Crystal record: SnHg4Se4Te (I-4m2)

This crystal was modelled from CdHg4Se4Te (I-4m2; itself a constructed crystal) by replacing Cd by Sn.

The geometry is from r2SCAN (500 eV cutoff) under symmetry constraints. Values from PBEsol, the machine-learned potential MACE-MPA-0 and the hybrid HISS follow a separate relaxation.

Computing times, on virtual CPUs of a shared AMD EPYC server
Method | k-points | One run
r2SCAN | 7×7×7 | 3.4 min on 1 CPU
PBEsol | 7×7×7 | 2.1 min on 1 CPU
r2SCAN+SOC | 7×7×7 | 2.6 min on 4 CPUs
HISS | 7×7×7 | 98 s on 16 CPUs
MACE-MPA-0 | n/a | under 1 s on 1 CPU
One run is the wall time to compute the 10-atom cell from scratch, at fixed geometry with those k-points, plus any analysis of its bands, orbitals and charges, which differs between methods.

A machine-learned potential finds that this structure, once disturbed, distorts and gains at least 25 meV per atom. HISS is a doubly range-separated hybrid on PBE, with exact exchange only at middle range. The density of states is a broadened average over interpolated bands, and can be 20% or more from the value at the Fermi level itself.

The crystal is tetragonal (I-4m2). Its primitive cell in extended XYZ format, in Å:
10
Lattice="0 -4.4912 0 -4.4912 0 0 2.2456 -2.2456 -16.0394" pbc="T T T"
Se 0 -2.246 -14.201
Se 0 -2.246 -1.838
Se -2.246 -4.491 -11.222
Se -2.246 -4.491 -4.817
Sn 0 0 0
Te 0 -2.246 -8.02
Hg -2.246 -2.246 -9.722
Hg 0 -4.491 -6.318
Hg -2.246 -2.246 -3.339
Hg 0 -4.491 -12.701

Formation energy (eV/atom): r2SCAN gives −0.196, PBEsol gives −0.157, MACE-MPA-0 gives −0.195
Volume per atom (Å³): r2SCAN gives 32.35, PBEsol gives 31.52, MACE-MPA-0 gives 33.93, HISS gives 31.68
Density of states at E_F (states/eV per atom): r2SCAN gives 0.19, PBEsol gives 0.21
Highest phonon at Γ (cm⁻¹): r2SCAN gives 163, PBEsol gives 163, MACE-MPA-0 gives 136

It has no band gap in r2SCAN, and the states at the Fermi level are mainly Se p and Sn s.

At 0 K, r2SCAN finds it unstable, with imaginary vibration at the zone centre (down to 30i cm⁻¹).